Relaxed structures: amorphous SiO2/HfO2 with an oxide layer of 75% Na and 25% La

Each slab has the added oxide between SiO2 below and HfO2 above. Learned potentials melted, quenched and relaxed it. DFT then relaxed only its middle, for up to 12 steps.

A slab (Hf24La2Na6O102Si24), relaxed in r2SCAN:
158
Lattice="10.5 0 0 0 10.5 0 0 0 28" pbc="T T F"
O 8.34 2.939 5.029
O 9.342 5.638 5.268
O 2.795 9.296 5.459
O 4.373 0.968 5.617
O 0.444 3.66 5.627
O 0.24 7.899 5.593
Si 9.357 4.074 5.715
O 2.63 5.498 5.733
O 7.881 7.636 5.989
O 5.598 9.187 6.039
Si 9.432 7.019 6.136
O 2.979 3.093 6.234
O 5.832 3.13 6.157
Si 4.148 9.952 6.164
O 5.072 6.774 6.327
Si 1.552 8.604 6.332
Si 7.42 2.819 6.437
Si 1.805 4.212 6.359
Si 4.413 2.364 6.465
Si 6.339 7.835 6.603
Si 3.541 6.37 6.782
O 8.438 3.956 7.113
O 2.469 7.542 7.196
O 0.802 9.751 7.195
O 7.462 1.465 7.37
O 9.897 6.681 7.676
O 1.189 4.68 7.816
O 3.784 10.035 7.757
O 4.423 2.023 8.054
O 3.766 5.393 8.056
O 6.7 7.83 8.181
Si 0.62 0.262 8.435
O 9.77 1.144 8.421
O 1.883 1.278 8.435
Si 3.447 0.871 8.618
Si 0.252 5.694 8.677
Si 8.202 1.289 8.825
O 7.857 10.19 9.243
O 9.85 4.593 9.452
Si 7.152 8.691 9.477
Si 4.219 5.061 9.631
O 5.811 5.545 9.743
O 7.954 2.527 9.809
O 0.819 6.732 9.819
O 0.79 10.14 9.934
O 3.945 3.571 10.054
O 3.406 0.35 10.167
O 7.845 7.378 10.212
O 5.887 9.132 10.386
Si 8.977 3.704 10.483
Na 1.849 2.808 10.811
O 3.415 5.964 10.779
Si 6.973 6.08 10.753
Na 5.783 2.821 10.982
Si 2.09 10.216 10.956
O 7.912 4.776 11.093
Si 0.935 7.505 11.261
O 2.16 8.615 11.343
O 9.879 2.987 11.555
O 10.045 8.123 11.817
Si 6.142 9.549 11.933
O 5.856 0.65 12.163
Si 2.828 5.522 12.236
O 6.383 6.507 12.167
O 1.998 0.525 12.329
O 7.731 9.346 12.264
O 1.417 6.433 12.395
O 2.277 4.085 12.595
Na 10.457 4.656 12.9
O 5.125 8.765 12.864
Na 9.489 1.316 13.048
Si 9.048 8.712 12.994
O 5.649 2.989 13.322
O 3.781 6.071 13.457
Si 5.877 1.413 13.62
Na 3.297 2.645 13.827
Hf 5.559 6.884 13.883
O 9.786 9.817 13.933
La 2.951 9.492 14.038
O 8.671 7.655 14.173
O 7.378 1.48 14.254
O 4.647 0.894 14.594
O 9.108 4.363 14.651
Hf 7.256 3.498 14.76
O 6.177 5.169 14.767
Na 1.903 6.221 14.887
O 4.451 8.132 15.055
O 1.131 8.246 15.062
Hf 9.87 8.56 15.677
O 3.091 2.767 16.434
O 5.789 2.844 16.351
O 9.583 0.008 16.594
O 8.154 3.217 16.597
Hf 9.561 4.717 16.602
La 4.578 4.865 16.57
O 6.056 6.896 16.622
O 3.179 10.063 16.579
O 8.948 6.676 16.656
O 5.879 10.021 16.657
Hf 4.631 1.213 16.803
O 3.223 6.754 16.771
O 0.069 2.756 17.046
O 0.975 5.187 17.043
Hf 4.68 8.333 17.024
Si 9.936 1.293 17.515
O 0.822 8.309 17.767
Hf 1.989 2.936 18.053
Hf 7.41 6.687 18.102
Hf 7.019 3.108 18.202
Hf 1.9 6.591 18.158
Hf 1.981 9.866 18.19
Hf 7.168 9.988 18.236
O 6.093 4.855 18.294
O 0.785 0.993 18.394
O 6.029 1.312 18.401
O 3.317 1.351 18.566
O 8.657 1.375 18.555
O 3.016 4.703 18.611
O 8.663 4.833 18.562
O 6.036 8.379 18.612
O 8.527 8.452 18.587
O 3.304 8.356 18.694
O 2.155 3.075 20.281
O 7.407 3.074 20.271
O 2.157 6.574 20.283
O 7.408 6.574 20.271
O 2.155 10.076 20.282
O 7.406 10.075 20.272
O 4.681 3.07 20.477
O 9.934 3.071 20.472
O 4.682 6.569 20.475
O 9.935 6.572 20.47
O 4.681 10.07 20.477
O 9.933 10.07 20.473
Hf 3.568 1.321 20.769
Hf 8.82 1.321 20.757
Hf 3.568 4.82 20.768
Hf 8.82 4.821 20.756
Hf 3.57 8.32 20.767
Hf 8.821 8.32 20.756
Hf 0.903 3.07 21.864
Hf 6.157 3.069 21.858
Hf 0.903 6.57 21.864
Hf 6.157 6.569 21.858
Hf 0.903 10.069 21.864
Hf 6.157 10.069 21.859
O 2.198 1.323 22.241
O 7.45 1.323 22.229
O 2.197 4.82 22.24
O 7.45 4.822 22.227
O 2.198 8.322 22.238
O 7.449 8.322 22.226
O 5.011 1.319 22.29
O 10.257 1.32 22.285
O 5.01 4.82 22.289
O 10.256 4.821 22.286
O 5.01 8.319 22.289
O 10.256 8.319 22.286

A slab (Hf24La2Na6O102Si24), relaxed in r2SCAN:
158
Lattice="10.5 0 0 0 10.5 0 0 0 28" pbc="T T F"
O 6.88 1.986 5.127
O 9.453 3.037 5.116
O 0.9 5.006 5.22
O 8.8 5.603 5.341
O 7.811 8.13 5.362
O 8.746 0.333 5.499
O 3.539 5.602 5.518
O 6.226 5.941 5.62
Si 8.409 1.913 5.702
Si 9.922 4.499 5.736
O 1.839 7.519 5.73
O 4.389 0.881 5.779
O 4.967 3.49 5.825
Si 5.539 1.998 6.049
Si 2.026 5.938 5.983
Si 7.684 6.596 5.963
O 10.185 8.838 6.049
O 2.057 10.131 6.031
Si 4.941 5.082 6.136
Si 8.664 9.329 6.11
Si 1.22 8.806 6.473
Si 3.386 0.126 6.82
O 8.416 2.32 7.274
O 10.035 4.465 7.365
O 3.985 9.291 7.506
O 5.978 1.661 7.595
O 1.813 5.718 7.584
O 7.998 6.759 7.577
O 8.048 9.364 7.63
O 4.933 5.23 7.74
O 3.024 1.074 8.064
O 1.264 8.725 8.095
O 1.68 3.224 8.162
Si 0.859 4.606 8.279
O 5.887 7.891 8.289
Si 7.259 2.281 8.389
Si 7.469 8.053 8.429
Si 4.512 8.521 8.807
Si 2.756 2.35 8.968
O 6.716 3.687 9.039
Si 5.187 4.335 9.064
O 4.133 3.132 9.172
O 10.062 10.141 9.383
O 3.638 7.381 9.511
O 7.889 1.338 9.575
Si 0.718 8.996 9.566
O 0.363 4.927 9.759
O 4.788 9.699 9.9
O 0.239 7.541 10.024
O 7.804 8.123 10.002
Si 9.109 0.545 10.309
O 2.131 2.029 10.427
O 4.923 5.252 10.363
O 1.745 9.534 10.677
Si 0.705 6.186 10.768
Si 3.849 6.444 10.846
O 9.988 1.762 10.982
O 2.282 5.985 11.101
Na 9.208 4.077 11.287
Si 5.014 10.199 11.435
Si 7.677 8.67 11.548
O 8.579 10.089 11.52
Si 0.994 1.989 11.582
O 5.385 1.219 11.662
O 10.215 6.024 11.963
O 6.237 9.246 11.995
O 4.427 6.932 12.211
Si 2.07 9.788 12.27
O 3.678 9.88 12.342
O 0.963 3.402 12.351
O 1.46 0.804 12.569
O 8.036 7.508 12.576
Na 3.679 2.167 12.677
Na 6.338 5.904 12.702
Na 7.27 1.155 12.822
O 8.405 4.509 13.311
O 1.391 8.748 13.264
Na 2.657 6.76 13.575
Hf 9.393 6.409 13.775
Si 1.178 3.848 13.969
O 0.745 5.392 14.211
O 2.66 3.353 14.373
O 9.603 8.234 14.723
O 7.652 1.941 14.84
O 0.125 2.868 14.769
Hf 8.732 3.492 15.039
O 2.581 10.338 15.23
Hf 0.871 8.951 15.338
O 8.463 5.667 15.469
O 2.558 7.706 15.647
Na 5.695 2.328 15.761
La 2.105 1.955 16.346
Hf 3.794 9.307 16.444
La 7.494 9.369 16.422
O 0.269 0.095 16.494
O 5.491 8.033 16.51
O 5.482 0.187 16.568
O 6.319 4.22 16.813
O 1.479 4.496 16.983
O 0.438 7.615 16.975
O 9.102 3.729 17.137
Hf 7.832 5.457 17.346
Hf 2.204 6.42 17.307
O 7.976 7.484 17.529
O 4.069 2.566 17.572
O 3.179 0.152 17.855
O 3.977 5.65 17.974
O 3.342 8.07 18.071
O 8.866 9.685 18.345
Hf 5.134 4.032 18.382
Hf 0.11 4.215 18.402
Hf 5.188 7.463 18.445
Hf 10.464 0.308 18.471
Hf 4.97 0.753 18.479
Hf 9.781 7.717 18.583
O 0.764 2.261 18.756
O 9.227 5.719 18.767
O 5.949 9.374 18.912
O 6.209 2.312 19.019
O 6.367 5.786 18.959
O 1.161 6.002 19.014
O 0.869 9.227 19.043
O 5.042 0.58 20.626
O 10.291 0.578 20.622
O 5.041 4.078 20.627
O 10.29 4.073 20.618
O 5.041 7.578 20.625
O 10.289 7.576 20.618
O 2.322 0.577 20.817
O 7.572 0.582 20.82
O 2.321 4.079 20.814
O 7.57 4.08 20.82
O 2.32 7.577 20.818
O 7.57 7.581 20.825
Hf 1.206 2.327 21.099
Hf 6.456 2.331 21.109
Hf 1.208 5.826 21.1
Hf 6.458 5.83 21.11
Hf 1.208 9.328 21.102
Hf 6.459 9.332 21.108
Hf 3.794 0.577 22.209
Hf 9.045 0.58 22.209
Hf 3.792 4.077 22.209
Hf 9.046 4.078 22.207
Hf 3.794 7.577 22.21
Hf 9.048 7.578 22.21
O 2.649 2.33 22.625
O 5.092 2.328 22.586
O 7.901 2.331 22.634
O 10.344 2.329 22.578
O 2.649 5.827 22.631
O 5.092 5.829 22.585
O 7.902 5.829 22.636
O 10.344 5.826 22.575
O 2.65 9.328 22.632
O 5.092 9.327 22.582
O 7.902 9.334 22.635
O 10.344 9.323 22.578

A slab (Hf24La2Na6O102Si24), relaxed in r2SCAN:
158
Lattice="10.5 0 0 0 10.5 0 0 0 29" pbc="T T F"
O 8.882 0.385 5.221
O 0.942 1.291 5.314
O 3.593 0.827 5.448
O 0.524 9.231 5.443
O 6.196 0.616 5.533
O 0.556 6.672 5.675
Si 10.387 0.167 5.801
O 7.774 2.646 6.014
O 2.601 3.229 5.956
Si 7.65 1.052 6.067
Si 2.325 1.642 6.057
O 9.667 4.363 6.172
O 2.803 8.039 6.18
Si 1.197 8.036 6.296
Si 4.857 0.524 6.431
O 7.023 5.058 6.437
O 5.389 7.23 6.363
Si 0.125 5.529 6.742
Si 8.195 3.984 6.793
O 4.294 5.002 6.768
Si 5.708 5.776 7.024
Si 4.173 8.086 7.04
O 4.696 9.592 7.133
Si 2.924 4.26 7.171
O 10.269 0.291 7.411
O 1.544 5.079 7.402
O 7.701 0.554 7.619
O 2.305 1.253 7.66
O 4.858 1.587 7.689
O 9.619 6.216 7.835
O 0.794 8.129 7.893
O 8.791 8.791 8.315
Si 8.999 10.402 8.321
O 8.339 3.732 8.39
O 3.883 7.493 8.534
Si 3.509 1.893 8.567
O 3.242 3.494 8.576
O 5.988 5.991 8.612
Si 9.894 7.629 8.572
Si 4.951 6.793 9.574
O 8.988 0.409 9.855
Na 1.752 5.229 9.936
Si 8.443 3.878 9.978
O 3.705 1.51 10.108
O 10.128 7.28 10.133
O 10.03 3.795 10.395
O 7.909 5.309 10.424
O 3.976 5.927 10.479
O 6.079 7.494 10.512
O 7.747 2.595 10.702
O 1.704 2.703 11.085
Si 8.441 1.184 11.187
Si 6.999 6.367 11.301
Si 3.262 2.338 11.484
Si 0.225 2.962 11.629
Si 9.787 7.61 11.738
O 4.159 3.658 11.773
O 9.819 1.657 11.976
O 8.191 7.223 12.017
O 2.348 5.349 12.106
Si 4.141 5.358 12.061
O 5.995 5.363 12.061
O 10.28 9.031 12.137
O 7.482 0.383 12.196
O 3.229 1.284 12.693
O 0.013 6.435 12.67
Na 2.01 9.497 12.773
O 0.253 3.914 12.934
Si 1.14 5.308 13.121
O 4.218 6.506 13.245
Na 8.716 5.155 13.423
O 5.664 9.228 13.492
Si 6.572 0.063 13.593
Na 9.68 10.324 13.833
O 5.772 1.477 13.967
O 3.067 3.591 14.291
Hf 3.892 1.828 14.553
O 7.037 6.348 14.613
Hf 5.45 7.442 14.639
O 1.365 5.542 14.687
O 7.638 10.348 14.791
O 1.02 9.044 14.879
O 0.546 1.089 15.295
O 8.811 3.689 15.289
La 6.432 4.24 15.29
O 3.05 0.248 15.361
Si 1.506 10.335 15.714
O 4.584 5.858 15.828
Hf 2.9 4.694 15.962
La 0.049 7.17 15.974
Hf 10.04 2.559 16.261
O 4.417 3.086 16.344
O 5.76 8.592 16.343
Hf 7.218 9.953 16.765
O 1.497 3.327 16.879
O 8.736 8.566 16.87
O 8.795 1.039 16.989
O 1.943 6.25 17.03
O 5.891 0.954 17.267
O 1.585 9.943 17.288
Na 4.069 9.898 17.524
O 6.584 4.315 17.569
O 9.331 6.057 17.683
Na 5.378 6.558 17.934
Hf 5.288 2.556 18.143
O 9.684 3.131 18.199
Hf 8.308 4.654 18.622
Hf 8.811 8.008 18.796
O 3.531 1.589 18.855
Hf 1.691 3.069 18.937
O 3.347 4.577 18.893
Hf 9.09 1.224 18.961
Hf 1.829 6.314 19.007
O 0.388 7.737 19.037
O 7.332 9.684 18.974
O 2.981 8.193 19.13
O 9.788 9.836 19.125
O 7.295 2.574 19.222
O 7.378 6.477 19.247
Hf 1.254 9.691 19.198
O 0.688 1.312 19.285
O 0.793 4.715 19.529
O 5.038 2.941 20.308
O 4.973 6.424 20.334
O 4.939 9.921 20.386
O 8.377 4.574 20.744
O 8.392 1.065 20.889
Hf 3.993 1.164 20.913
O 2.562 2.913 20.949
Hf 4.021 4.677 20.938
Hf 4.007 8.163 20.924
O 8.403 8.157 20.877
O 2.446 10.02 20.91
O 2.586 6.37 20.983
Hf 6.903 2.899 21.213
Hf 6.903 6.402 21.213
Hf 6.903 9.9 21.216
O 6.013 1.15 21.838
O 6.015 4.65 21.831
O 6.013 8.15 21.84
O 10.489 2.89 21.869
O 10.488 6.395 21.872
O 10.487 9.894 21.881
Hf 9.425 1.148 22.586
Hf 9.427 4.648 22.573
Hf 9.425 8.148 22.581
O 3.066 1.146 22.759
Hf 1.739 2.895 22.806
O 3.068 4.65 22.758
Hf 1.74 6.396 22.808
O 3.07 8.148 22.769
Hf 1.74 9.894 22.811
O 8.211 2.897 22.932
O 8.209 6.392 22.928
O 8.209 9.894 22.939
O 0.7 4.643 23.646
O 0.7 1.148 23.655
O 0.699 8.142 23.653

A slab (Hf24La2Na6O102Si24), relaxed in r2SCAN:
158
Lattice="10.5 0 0 0 10.5 0 0 0 28" pbc="T T F"
O 8.595 2.858 5.051
O 0.786 3.398 5.227
O 10.207 0.818 5.315
O 5.875 2.416 5.372
O 2.65 5.409 5.389
O 3.262 2.797 5.526
O 3.583 8.041 5.599
O 1.741 9.798 5.591
Si 10.053 2.413 5.653
O 4.184 0.282 5.811
Si 2.167 3.931 5.93
Si 7.246 3.088 5.952
O 9.866 8.601 6.009
Si 4.482 1.883 6.056
Si 0.245 10.005 6.125
O 7.181 4.684 6.234
O 5.073 6.066 6.163
Si 3.532 6.531 6.203
O 7.477 7.368 6.201
Si 3.209 9.513 6.186
Si 6.567 6.095 6.737
Si 8.673 8.107 7.033
O 10.048 2.59 7.263
O 7.49 2.323 7.361
O 4.572 2.184 7.645
O 2.063 4.099 7.565
O 2.935 6.519 7.723
O 0.291 10.341 7.715
O 3.147 9.309 7.789
O 8.343 9.506 7.828
Si 8.811 2.454 8.283
O 8.938 7.068 8.302
O 6.499 6.269 8.358
Si 2.335 5.307 8.635
Si 9.527 10.202 8.725
O 9.066 1.168 9.203
Si 4.492 1.691 9.195
O 8.788 3.712 9.218
O 4.773 0.066 9.313
Si 3.617 9.408 9.309
Si 7.732 6.677 9.366
O 2.923 1.921 9.64
O 1.006 5.446 9.569
Na 0.77 3.081 9.75
O 3.571 5.293 9.727
O 4.38 8.059 9.862
O 5.554 2.415 10.145
O 9.826 9.494 10.147
O 2.339 9.913 10.158
O 7.709 8.029 10.309
O 7.913 5.593 10.515
Si 3.792 6.684 10.604
Si 8.581 4.142 10.801
Si 2.337 0.908 10.853
O 2.284 7.23 10.862
Si 0.995 6.233 11.069
Si 9.11 8.383 11.101
O 10.145 7.15 11.215
Na 5.941 9.391 11.172
O 0.972 1.487 11.383
O 10.014 4.056 11.432
O 7.146 0.644 11.452
Si 6.42 2.037 11.526
Na 9.321 0.907 11.64
O 7.535 3.236 11.604
O 4.767 6.28 11.811
O 3.566 0.803 11.872
O 1.334 5.602 12.484
O 8.855 8.945 12.619
O 5.487 2.205 12.846
O 6.557 7.871 12.823
Si 4.037 1.565 13.248
Si 5.382 6.81 13.254
La 0.801 3.388 13.485
O 3.069 2.744 13.685
Si 7.754 8.388 13.798
O 4.185 7.697 13.88
O 4.152 0.286 14.221
O 6.041 5.69 14.203
O 9.488 4.898 14.323
La 0.385 6.889 14.32
O 8.48 7.234 14.625
Na 3.982 4.504 14.794
O 7.189 9.465 14.84
O 0.326 1.873 15.024
Na 8.703 0.939 15.224
O 1.641 5.238 15.242
Hf 3.823 9.131 15.207
Hf 7.841 5.114 15.287
O 1.93 8.747 15.431
O 7.325 3.206 15.539
O 4.939 7.889 16.52
O 4.782 0.013 16.698
O 4.778 3.667 16.691
O 10.232 0.018 16.789
O 10.184 3.724 16.832
Hf 6.532 9.31 16.823
Hf 6.237 2.289 16.936
O 0.219 7.15 16.869
O 7.302 0.587 17.01
Hf 0.682 1.853 16.968
Hf 1.15 5.138 17.134
O 8.284 5.571 17.256
Hf 1.053 9.161 17.286
O 2.145 0.52 17.533
O 2.105 3.357 17.656
O 7.828 8.366 17.893
O 2.867 5.822 17.954
O 2.798 8.723 18.31
O 7.277 3.004 18.358
Hf 3.901 3.94 18.389
Hf 9.257 7.148 18.372
Hf 4.24 7.261 18.384
Hf 3.852 0.094 18.473
Na 8.825 0.1 18.516
Hf 9.039 3.772 18.48
O 4.767 1.966 18.777
O 10.187 2.099 18.825
O 10.372 5.417 18.937
O 10.434 8.758 18.93
O 5.292 9.062 18.899
O 5.176 5.526 18.952
O 3.927 0.233 20.58
O 9.178 0.238 20.574
O 3.923 3.736 20.578
O 9.172 3.738 20.575
O 3.926 7.236 20.581
O 9.175 7.23 20.578
O 1.203 0.231 20.776
O 6.455 0.233 20.767
O 1.201 3.733 20.78
O 6.451 3.733 20.768
O 1.203 7.226 20.779
O 6.452 7.233 20.769
Hf 0.088 1.982 21.062
Hf 5.337 1.982 21.059
Hf 0.087 5.48 21.067
Hf 5.337 5.483 21.058
Hf 0.09 8.98 21.061
Hf 5.336 8.983 21.062
Hf 2.674 0.23 22.165
Hf 7.924 0.233 22.157
Hf 2.675 3.73 22.166
Hf 7.921 3.732 22.159
Hf 2.674 7.229 22.168
Hf 7.922 7.231 22.16
O 3.967 1.982 22.531
O 9.215 1.985 22.53
O 3.97 5.483 22.534
O 9.216 5.481 22.539
O 3.968 8.985 22.537
O 9.216 8.985 22.528
O 1.526 1.981 22.592
O 6.774 1.982 22.585
O 1.528 5.48 22.598
O 6.775 5.483 22.583
O 1.526 8.979 22.59
O 6.775 8.983 22.585

A slab (Hf24La2Na6O102Si24), relaxed in r2SCAN:
158
Lattice="10.5 0 0 0 10.5 0 0 0 28" pbc="T T F"
O 2.804 2.815 5.024
O 8.186 3.61 5.005
O 4.209 0.537 5.235
O 5.684 2.677 5.171
O 0.268 4.088 5.345
O 9.304 6.249 5.262
O 7.726 0.898 5.389
O 0.856 7.983 5.446
Si 4.201 2.12 5.597
Si 7.235 2.443 5.68
Si 9.264 4.665 5.678
O 8.827 8.846 5.688
O 6.186 9.282 5.667
O 3.549 8.567 5.755
Si 1.425 3.113 5.915
Si 9.853 7.605 5.998
Si 4.667 9.713 6.056
Si 7.643 9.903 6.081
O 0.707 1.694 6.309
Si 2.077 8.446 6.43
O 1.689 9.894 7.035
O 4.124 2.274 7.203
O 8.797 4.752 7.233
O 7.365 2.613 7.302
O 1.978 3.761 7.301
Si 0.971 0.713 7.592
O 10.065 7.369 7.624
O 4.688 10.034 7.644
O 2.145 7.383 7.663
O 7.71 10.076 7.691
Si 2.926 2.761 8.17
Si 7.881 3.848 8.22
O 10.11 0.345 8.355
O 1.993 1.491 8.6
Si 0.854 7.152 8.627
O 6.603 4.62 8.848
Si 8.736 10.207 8.953
Si 4.702 9.518 9.146
O 0.901 5.735 9.375
O 8.859 3.481 9.457
O 3.585 3.274 9.565
O 3.72 8.255 9.622
O 8.64 8.703 9.604
O 6.177 9.222 9.594
O 0.754 8.336 9.707
O 8.356 0.66 10.198
O 6.822 6.817 10.239
Si 6.409 5.277 10.318
Si 7.271 8.351 10.397
O 4.029 10.469 10.357
O 4.923 5.037 10.909
Si 8.897 3.869 11.034
Si 1 5.487 10.979
Si 3.365 9.054 11.004
Si 3.694 3.931 11.075
O 2.224 4.546 11.307
Si 0.675 8.38 11.335
O 7.473 4.604 11.375
O 10.076 4.883 11.455
O 1.943 9.395 11.631
Si 8.12 1.266 11.692
O 6.622 1.786 11.779
O 1.176 6.87 11.779
O 9.136 2.536 11.885
O 7.206 8.821 11.909
O 9.919 8.757 12.136
O 4.32 8.63 12.225
O 3.973 3.081 12.423
La 4.835 0.785 12.638
O 8.482 0.324 12.98
Na 5.896 4.929 13.225
O 3.482 6.318 13.437
Si 7.589 9.44 13.367
Si 4.49 7.561 13.49
Na 9.796 7.093 13.605
O 5.987 7.12 13.739
Na 10.311 9.91 14.006
O 6.248 10.09 14.011
O 3.473 1.117 14.484
O 8.329 8.573 14.479
Hf 3.473 3.162 14.87
O 1.424 8.231 14.855
O 3.976 8.37 14.859
O 5.163 4.046 15.053
O 2.096 4.566 15.108
Hf 2.59 6.553 15.332
O 0.957 0.747 15.43
Na 7.992 1.196 15.431
Hf 2.473 9.939 15.5
La 6.234 8.151 15.976
O 7.126 5.962 16.703
O 4.152 6.149 16.736
O 6.732 10.26 16.838
O 3.88 2.731 16.867
O 6.658 2.766 16.937
O 4.015 10.227 16.893
O 9.457 2.527 16.951
Na 0.226 4.514 17.019
Na 10.478 8.086 16.983
O 9.273 9.95 16.998
Hf 5.644 4.604 17.079
O 1.589 6.6 17.09
Hf 0.083 0.891 17.288
O 1.552 9.544 17.31
Hf 5.526 1.163 17.481
O 6.869 8.062 18.373
O 1.691 1.298 18.489
Hf 8.159 2.87 18.537
Hf 2.937 6.17 18.485
Hf 8.003 9.787 18.542
Hf 2.842 2.918 18.648
O 1.738 4.47 18.599
Hf 2.96 9.941 18.601
Hf 7.958 6.313 18.651
O 6.826 4.54 18.774
O 6.9 1.121 18.931
O 4.275 4.577 18.902
O 9.318 4.647 18.946
O 9.319 7.953 19.018
O 3.686 8.074 18.983
O 9.435 1.048 19.088
O 4.208 1.107 19.08
O 2.963 2.817 20.692
O 8.214 2.824 20.695
O 2.968 6.322 20.691
O 8.216 6.321 20.697
O 2.966 9.828 20.695
O 8.218 9.821 20.696
O 0.242 2.822 20.891
O 5.492 2.82 20.889
O 0.244 6.32 20.885
O 5.494 6.322 20.893
O 0.244 9.821 20.893
O 5.496 9.822 20.886
Hf 4.377 1.07 21.179
Hf 9.63 1.071 21.18
Hf 4.381 4.571 21.175
Hf 9.628 4.571 21.18
Hf 4.382 8.073 21.177
Hf 9.63 8.07 21.18
Hf 1.715 2.82 22.279
Hf 6.963 2.82 22.279
Hf 1.716 6.319 22.274
Hf 6.966 6.32 22.282
Hf 1.716 9.821 22.281
Hf 6.965 9.821 22.279
O 3.01 4.57 22.645
O 3.01 8.073 22.647
O 0.567 1.072 22.707
O 3.009 1.072 22.655
O 5.816 1.07 22.706
O 8.257 1.073 22.65
O 0.569 4.574 22.705
O 5.818 4.571 22.704
O 8.259 4.573 22.655
O 0.569 8.068 22.706
O 5.819 8.075 22.707
O 8.26 8.071 22.653

A slab (Hf24La2Na6O102Si24), relaxed in r2SCAN:
158
Lattice="10.5 0 0 0 10.5 0 0 0 28" pbc="T T F"
O 7.322 1.73 5.187
O 6.641 9.567 5.266
O 9.236 10.458 5.295
O 0.609 8.67 5.411
O 7.77 4.581 5.504
O 7.495 7.1 5.452
Si 7.697 0.242 5.739
O 1.306 0.767 5.655
O 10.034 6.24 5.718
O 2.22 6.694 5.912
O 4.83 7.526 5.854
Si 0.179 10.134 5.95
Si 6.352 8.117 5.998
O 3.028 2.708 6.125
Si 7.357 3.101 6.093
Si 8.454 5.959 6.094
O 4.219 4.967 6.215
Si 0.727 7.261 6.212
Si 3.73 6.478 6.479
O 5.844 3.1 6.71
Si 1.938 1.7 6.827
Si 4.263 3.494 6.881
O 8.655 2.882 7.022
O 7.672 0.173 7.373
O 0.671 2.4 7.628
O 6.643 8.289 7.581
O 0.143 10.117 7.58
O 8.443 6.073 7.728
O 0.541 7.594 7.813
O 2.887 0.908 7.913
O 3.634 6.554 8.076
Si 9.725 2.888 8.209
Si 7.491 9.409 8.382
O 3.903 3.24 8.474
Si 0.024 8.908 8.661
O 10.012 4.357 8.844
O 8.911 8.78 8.895
Si 3.535 1.765 9.124
Si 8.643 5.263 9.082
Na 1.717 4.088 9.257
O 7.498 4.103 9.341
O 9.153 2.091 9.511
O 4.805 1.06 9.727
Si 3.502 6.643 9.749
O 6.789 9.922 9.717
O 0.725 9.206 10.047
O 2.287 2.009 10.137
O 3.116 8.189 10.101
Si 8.009 2.914 10.369
O 2.421 5.681 10.361
O 8.769 6.134 10.421
O 4.967 6.401 10.512
Si 6.025 0.502 10.648
O 6.966 1.843 10.902
Si 2.001 8.84 11.078
O 2.761 10.239 11.517
Si 2.228 1.272 11.614
O 8.55 3.778 11.658
Na 9.496 8.287 11.771
Si 8.454 5.44 11.928
Si 5.295 5.934 12.033
O 5.677 10.386 12.036
O 0.736 1.162 12.166
O 3.487 2.058 12.311
O 4.681 4.456 12.286
O 6.906 5.812 12.254
O 1.319 8.13 12.314
Na 1.493 5.773 12.411
O 9.495 6.03 12.933
Si 3.926 3.373 13.22
O 4.71 6.972 13.164
Na 8.165 2.187 13.417
O 2.557 3.969 13.823
O 9.188 9.582 13.948
La 4.555 0.165 13.966
Hf 0.408 0.292 14.007
O 4.973 2.683 14.255
O 2.282 1.002 14.445
Na 10.348 7.476 14.421
O 10.189 1.994 14.594
Si 4.987 7.535 14.687
O 6.207 8.603 14.653
O 6.872 0.722 14.757
O 3.673 8.529 15.153
O 1.055 9.21 15.174
Hf 1.737 2.775 15.335
O 7.811 3.133 15.395
Hf 7.824 9.69 15.401
Na 7.561 5.452 15.78
O 5.214 6.429 15.787
Hf 6.089 2.302 15.992
O 0.388 4.14 16.123
Si 2.251 8.676 16.056
O 4.92 0.619 16.475
O 3.246 2.987 16.521
O 8.99 0.388 16.63
Hf 9.339 2.543 16.627
O 9.589 6.98 16.59
O 2.006 7.188 16.623
O 0.807 1.584 16.76
O 5.63 3.905 17.075
Hf 0.692 5.713 17.315
O 2.466 9.685 17.363
O 7.562 9.036 17.549
O 7.302 1.878 17.797
O 8.739 4.051 17.761
La 4.429 6.981 17.918
Hf 4.132 0.344 18.234
O 2.402 5.144 18.191
O 7.192 6.134 18.163
Hf 0.936 0.45 18.328
Hf 8.726 7.378 18.3
Hf 3.588 3.561 18.352
Hf 8.215 0.223 18.549
Hf 6.939 4.152 18.54
O 2.524 1.581 18.728
O 9.826 1.603 18.845
O 10.116 5.954 18.93
O 4.781 9.098 18.898
O 9.905 9.261 18.867
O 4.971 2.063 18.968
O 4.914 5.121 19.027
O 1.089 0.254 20.573
O 6.338 0.254 20.563
O 1.088 3.752 20.57
O 6.336 3.757 20.563
O 1.089 7.258 20.569
O 6.337 7.254 20.561
O 3.81 0.258 20.756
O 9.063 0.255 20.763
O 3.807 3.755 20.755
O 9.062 3.756 20.763
O 3.811 7.256 20.763
O 9.06 7.258 20.758
Hf 4.927 2.007 21.042
Hf 4.924 5.505 21.045
Hf 10.174 5.508 21.048
Hf 4.927 9.007 21.043
Hf 10.178 2.006 21.055
Hf 10.179 9.006 21.054
Hf 7.59 0.254 22.149
Hf 7.588 3.755 22.149
Hf 7.587 7.255 22.148
Hf 2.345 0.255 22.154
Hf 2.34 3.754 22.153
Hf 2.34 7.255 22.154
O 1.046 2.007 22.531
O 6.294 2.008 22.516
O 1.043 5.51 22.521
O 6.29 5.506 22.52
O 1.048 9.005 22.528
O 6.295 9.007 22.517
O 3.49 2.006 22.572
O 8.735 2.005 22.576
O 3.485 5.502 22.573
O 8.733 5.508 22.572
O 3.491 9.009 22.572
O 8.737 9.003 22.576
